Relaxed structures: C2/m MgV2O6(201) on P63/mmc K3Sb(0001)

3 cells of MgV2O6(201) on 3 of K3Sb(0001), with [1-3-2] along [1-100]; the film is strained by +0.4% and −4.6% in the plane and +3.0% along its normal. The learned potential PET-MAD placed the film on the substrate, for up to three pairs of terminations. DFT then relaxed up to 6 Å on each side of the interface, with the rest of the substrate held and the rest of the film rigid, and the same atoms of each slab alone.

The interface (45 K, 21 Mg, 126 O, 15 Sb and 42 V atoms), relaxed in r2SCAN+rVV10:
249
Lattice="0 10.4444 0 -9.0451 -5.2222 0 0 0 64" pbc="T T F"
K -9.042 -1.74 7.612
K -6.027 3.482 7.612
K -3.012 8.704 7.612
Sb -6.022 -3.476 9.344
Sb -9.037 1.746 9.344
Sb -3.007 1.746 9.344
K -6.026 -0.003 9.398
K -9.041 5.22 9.398
K -3.011 5.22 9.398
K -3.024 -1.745 11.181
K -6.039 3.477 11.181
K -0.009 3.477 11.181
K -6.03 -3.482 12.955
K -3.015 1.741 12.955
K 0 6.963 12.955
Sb -3.015 -1.741 14.74
K -6.03 0 14.74
K 0 0 14.74
Sb -6.03 3.482 14.74
Sb 0 3.482 14.74
K -3.015 5.222 14.74
K -6.03 -3.482 16.526
K -3.015 1.741 16.526
K 0 6.963 16.526
K -3.015 -1.741 18.301
K -6.03 3.482 18.301
K 0 3.482 18.301
Sb -6.03 -3.482 20.087
K -6.03 0 20.087
K 0 0 20.087
Sb -3.015 1.741 20.087
K -3.015 5.222 20.087
Sb 0 6.963 20.087
K -3.015 -1.741 21.872
K -6.03 3.482 21.872
K 0 3.482 21.872
K -6.03 -3.482 23.648
K -3.015 1.741 23.648
K 0 6.963 23.648
Sb -3.015 -1.741 25.433
K -6.03 0 25.433
K 0 0 25.433
Sb -6.03 3.482 25.433
Sb 0 3.482 25.433
K -3.015 5.222 25.433
K -6.03 -3.482 27.218
K -3.015 1.741 27.218
K 0 6.963 27.218
K -8.901 -1.884 29.24
K -2.933 -1.533 29.336
K -6.226 3.441 29.257
K -3.003 5.327 30.481
Sb -3.1 1.918 30.636
Sb -8.966 1.711 30.738
Sb -6.053 6.81 30.706
K -5.876 -0.186 31.794
K -0.228 0.087 32.053
K -0.409 4.32 33.186
K -5.707 3.23 33.376
K -4.351 7.587 33.825
O -4.151 -0.043 33.926
O -6.892 -1.522 33.991
O -0.791 1.788 33.971
V -3.997 0.097 35.534
O -7.447 2.764 35.488
O -4.465 4.491 35.472
O -1.491 6.189 35.534
V -6.958 -1.604 35.616
V -0.932 1.842 35.583
O -5.012 1.919 35.82
O -8.03 0.203 35.921
O -2.731 1.421 35.912
O -1.962 3.638 35.894
O -6.108 -3.01 36.02
O -8.723 -2.029 36.012
O -3.199 -1.318 36.007
O -5.727 -0.305 36.132
O -0.164 0.485 36.18
V -6.753 1.472 36.328
V -3.72 3.191 36.279
V -0.721 4.95 36.367
Mg -8.268 4.091 36.722
Mg -5.262 5.814 36.778
Mg -2.227 7.595 36.772
O -6.661 4.752 37.581
O -3.628 6.503 37.564
O -0.593 8.245 37.579
O -3.904 3.476 37.914
O -6.907 1.783 37.959
O -0.9 5.25 37.999
O -7.317 -1.036 38.492
O -4.29 0.712 38.496
O -1.292 2.45 38.494
O -7.884 -3.529 39.115
O -4.866 -1.789 39.12
O -1.849 -0.051 39.116
O -5.614 6.457 39.234
O -2.592 8.198 39.236
Mg -8.217 0.536 39.284
Mg -5.206 2.282 39.266
Mg -2.199 4.016 39.279
O -8.626 4.715 39.296
V -6.857 5.123 39.295
V -3.839 6.867 39.279
V -0.816 8.606 39.291
V -6.628 -2.22 39.412
V -3.61 -0.476 39.411
V -0.6 1.265 39.41
O -6.099 3.856 40.045
O -3.104 5.592 40.038
O -0.081 7.33 40.047
O -6.511 1.052 40.518
O -3.499 2.797 40.516
O -0.48 4.528 40.523
O -6.803 -1.897 41.032
O -3.788 -0.156 41.032
O -0.773 1.585 41.032
O -7.205 5.68 41.59
O -4.19 7.421 41.59
O -1.175 9.162 41.59
V -6.703 1.374 42.15
V -3.688 3.115 42.15
V -0.673 4.855 42.15
O -7.71 3.159 42.161
O -4.695 4.9 42.161
O -1.68 6.641 42.161
Mg -8.085 -3.167 42.298
Mg -5.07 -1.426 42.298
Mg -2.055 0.315 42.298
O -8.457 0.95 42.429
O -5.442 2.691 42.429
O -2.427 4.431 42.429
V -6.449 4.479 42.438
V -3.434 6.219 42.438
V -0.419 7.96 42.438
O -8.964 -1.568 43.001
O -5.949 0.172 43.001
O -2.934 1.913 43.001
O -6.351 -2.696 43.556
O -3.336 -0.955 43.556
O -0.321 0.786 43.556
O -6.619 4.747 44.083
O -3.604 6.488 44.083
O -0.589 8.229 44.083
O -7.021 1.88 44.641
O -4.006 3.621 44.641
O -0.991 5.361 44.641
V -6.519 -2.427 45.201
V -3.503 -0.686 45.201
O -7.526 -0.642 45.212
O -4.511 1.099 45.212
V -0.488 1.055 45.201
O -1.496 2.84 45.212
Mg -7.901 3.477 45.349
Mg -4.886 5.218 45.349
Mg -1.871 6.959 45.349
O -8.273 -2.851 45.48
O -5.258 -1.11 45.48
O -2.243 0.631 45.48
V -6.265 0.678 45.489
V -3.25 2.419 45.489
V -0.235 4.16 45.489
O -8.78 5.075 46.052
O -5.765 6.816 46.052
O -2.75 8.557 46.052
O -6.167 3.948 46.607
O -3.152 5.689 46.607
O -0.137 7.43 46.607
O -6.435 0.947 47.134
O -3.42 2.687 47.134
O -0.405 4.428 47.134
O -6.837 -1.921 47.692
O -3.822 -0.18 47.692
O -0.807 1.561 47.692
V -6.334 4.217 48.252
O -7.342 6.002 48.263
V -3.319 5.958 48.252
O -4.327 7.743 48.263
V -0.304 7.699 48.252
O -1.312 9.484 48.263
Mg -7.716 -0.323 48.4
Mg -4.702 1.418 48.4
Mg -1.686 3.158 48.4
V -6.081 -3.122 48.54
V -3.066 -1.382 48.54
V -0.051 0.359 48.54
O -8.089 3.793 48.531
O -5.074 5.534 48.531
O -2.059 7.275 48.531
O -8.596 1.275 49.103
O -5.581 3.016 49.103
O -2.566 4.756 49.103
O -8.998 -1.593 49.658
O -5.983 0.148 49.658
O -2.968 1.888 49.658
O -6.251 -2.854 50.185
O -3.236 -1.113 50.185
O -0.221 0.628 50.185
O -6.655 4.803 50.649
O -3.64 6.544 50.649
O -0.625 8.285 50.649
V -6.152 0.454 51.297
V -3.137 2.195 51.297
O -7.192 2.268 51.256
V -0.122 3.935 51.297
O -4.177 4.009 51.256
O -1.162 5.75 51.256
V -8.939 1.818 51.446
V -5.924 3.558 51.446
V -2.909 5.299 51.446
Mg -7.545 -4.092 51.475
Mg -4.529 -2.352 51.475
Mg -1.514 -0.611 51.475
O -7.928 0.052 51.549
O -4.913 1.793 51.549
O -1.898 3.534 51.549
O -8.459 -2.509 52.114
O -5.444 -0.768 52.114
O -2.429 0.973 52.114
O -8.844 5.123 52.714
O -5.829 6.864 52.714
O -2.814 8.605 52.714
O -6.12 3.896 53.092
O -3.105 5.637 53.092
O -0.09 7.378 53.092
O -6.52 1.101 53.885
O -3.505 2.842 53.885
O -0.49 4.582 53.885
Mg -7.47 2.754 54.057
Mg -4.455 4.495 54.057
Mg -1.44 6.235 54.057
V -9.02 -5.02 54.361
V -6.005 -3.279 54.361
V -2.99 -1.538 54.361
O -7.003 -1.544 54.55
O -3.988 0.197 54.55
O -0.973 1.938 54.55
O -7.746 -3.739 54.734
O -4.731 -1.998 54.734
O -1.716 -0.258 54.734
V -8.819 -1.88 54.826
V -5.804 -0.139 54.826
V -2.789 1.602 54.826
O -8.279 4.15 55.134
O -5.264 5.891 55.134
O -2.249 7.632 55.134
O -6.037 0.259 56.328
O -3.022 2 56.328
O -0.007 3.741 56.328

The strained slab of C2/m MgV2O6(201) alone (21 Mg, 126 O and 42 V atoms), relaxed in r2SCAN+rVV10:
189
Lattice="0 10.4444 0 -9.0451 -5.2222 0 0 0 35.84" pbc="T T F"
O -6.768 -1.984 6.945
O -3.749 -0.244 6.947
O -0.742 1.506 6.939
O -7.517 2.798 8.156
O -4.504 4.539 8.157
O -1.488 6.282 8.158
V -6.987 -1.602 8.455
V -3.971 0.139 8.457
V -0.957 1.88 8.452
O -8.053 0.244 8.56
O -5.037 1.984 8.56
O -2.023 3.727 8.56
O -8.798 -1.947 8.771
O -5.783 -0.206 8.771
O -2.767 1.535 8.772
V -6.782 1.524 8.935
V -3.767 3.265 8.936
V -0.752 5.006 8.935
Mg -8.329 4.2 9.223
Mg -5.315 5.943 9.224
Mg -2.3 7.684 9.224
O -6.264 -2.852 9.384
O -3.25 -1.111 9.387
O -0.233 0.627 9.374
O -6.667 4.803 10.198
O -3.652 6.545 10.198
O -0.637 8.285 10.198
O -6.959 1.832 10.587
O -3.944 3.573 10.587
O -0.929 5.314 10.587
O -7.349 -0.972 11.162
O -4.334 0.769 11.163
O -1.318 2.509 11.162
O -7.878 -3.535 11.742
O -4.864 -1.794 11.743
O -1.848 -0.053 11.742
Mg -8.265 0.611 11.808
Mg -5.25 2.352 11.808
Mg -2.234 4.091 11.808
V -6.862 5.142 11.845
V -3.847 6.882 11.846
V -0.832 8.623 11.845
V -6.643 -2.191 11.991
V -3.628 -0.45 11.99
V -0.613 1.29 11.991
O -8.615 4.697 12.033
O -5.6 6.438 12.034
O -2.585 8.178 12.034
O -6.136 3.895 12.648
O -3.12 5.635 12.648
O -0.105 7.377 12.648
O -6.531 1.086 13.125
O -3.516 2.827 13.125
O -0.501 4.568 13.125
O -6.813 -1.879 13.629
O -3.798 -0.139 13.629
O -0.783 1.602 13.629
O -7.215 5.698 14.188
O -4.2 7.438 14.188
O -1.185 9.179 14.188
V -6.713 1.391 14.747
V -3.698 3.132 14.747
V -0.683 4.873 14.747
O -7.72 3.176 14.758
O -4.705 4.917 14.758
O -1.69 6.658 14.758
Mg -8.095 -3.149 14.895
Mg -5.08 -1.409 14.895
Mg -2.065 0.332 14.895
O -8.467 0.967 15.026
O -5.452 2.708 15.026
O -2.437 4.449 15.026
V -6.459 4.496 15.035
V -3.444 6.237 15.035
V -0.429 7.978 15.035
O -8.974 -1.551 15.598
O -5.959 0.19 15.598
O -2.944 1.93 15.598
O -6.361 -2.679 16.153
O -3.346 -0.938 16.153
O -0.331 0.803 16.153
O -6.629 4.765 16.68
O -3.614 6.505 16.68
O -0.599 8.246 16.68
O -7.031 1.897 17.238
O -4.016 3.638 17.238
O -1.001 5.378 17.238
V -6.528 -2.41 17.798
V -3.513 -0.669 17.798
O -7.536 -0.624 17.809
O -4.521 1.117 17.809
V -0.498 1.072 17.798
O -1.506 2.857 17.809
Mg -7.911 3.495 17.946
Mg -4.896 5.235 17.946
Mg -1.881 6.976 17.946
O -8.283 -2.833 18.077
O -5.268 -1.093 18.077
O -2.253 0.648 18.077
V -6.275 0.696 18.086
V -3.26 2.436 18.086
V -0.245 4.177 18.086
O -8.79 5.093 18.649
O -5.775 6.833 18.649
O -2.76 8.574 18.649
O -6.177 3.965 19.204
O -3.162 5.706 19.204
O -0.147 7.447 19.204
O -6.445 0.964 19.731
O -3.43 2.705 19.731
O -0.415 4.446 19.731
O -6.847 -1.903 20.29
O -3.832 -0.163 20.29
O -0.817 1.578 20.29
V -6.344 4.234 20.849
V -3.329 5.975 20.849
V -0.314 7.716 20.849
O -7.352 6.02 20.86
O -4.337 7.76 20.86
O -1.322 9.501 20.86
Mg -7.726 -0.306 20.997
Mg -4.711 1.435 20.997
Mg -1.696 3.175 20.997
V -6.091 -3.105 21.137
V -3.076 -1.364 21.137
V -0.061 0.376 21.137
O -8.099 3.81 21.128
O -5.084 5.551 21.128
O -2.069 7.292 21.128
O -8.606 1.292 21.7
O -5.591 3.033 21.7
O -2.576 4.774 21.7
O -9.008 -1.576 22.255
O -5.993 0.165 22.255
O -2.978 1.906 22.255
O -6.261 -2.837 22.782
O -3.246 -1.096 22.782
O -0.231 0.645 22.782
O -6.665 4.821 23.246
O -3.65 6.561 23.246
O -0.635 8.302 23.246
V -6.162 0.471 23.894
V -3.147 2.212 23.894
O -7.202 2.286 23.853
O -4.187 4.026 23.853
V -0.132 3.953 23.894
O -1.172 5.767 23.853
V -8.949 1.835 24.043
V -5.934 3.576 24.043
V -2.919 5.316 24.043
Mg -7.554 -4.075 24.072
Mg -4.539 -2.334 24.072
Mg -1.524 -0.594 24.072
O -7.938 0.07 24.146
O -4.923 1.81 24.146
O -1.908 3.551 24.146
O -8.468 -2.491 24.711
O -5.453 -0.75 24.711
O -2.438 0.99 24.711
O -8.854 5.14 25.311
O -5.839 6.881 25.311
O -2.824 8.622 25.311
O -6.13 3.913 25.689
O -3.115 5.654 25.689
O -0.1 7.395 25.689
O -6.53 1.118 26.482
O -3.515 2.859 26.482
O -0.5 4.6 26.482
Mg -7.48 2.771 26.654
Mg -4.465 4.512 26.654
Mg -1.45 6.253 26.654
V -9.03 -5.002 26.958
V -6.014 -3.262 26.958
V -3 -1.521 26.958
O -7.013 -1.526 27.147
O -3.998 0.214 27.147
O -0.983 1.955 27.147
O -7.756 -3.722 27.331
O -4.741 -1.981 27.331
O -1.726 -0.24 27.331
V -8.829 -1.863 27.423
V -5.814 -0.122 27.423
V -2.799 1.619 27.423
O -8.289 4.168 27.731
O -5.274 5.908 27.731
O -2.259 7.649 27.731
O -6.047 0.277 28.925
O -3.032 2.017 28.925
O -0.017 3.758 28.925
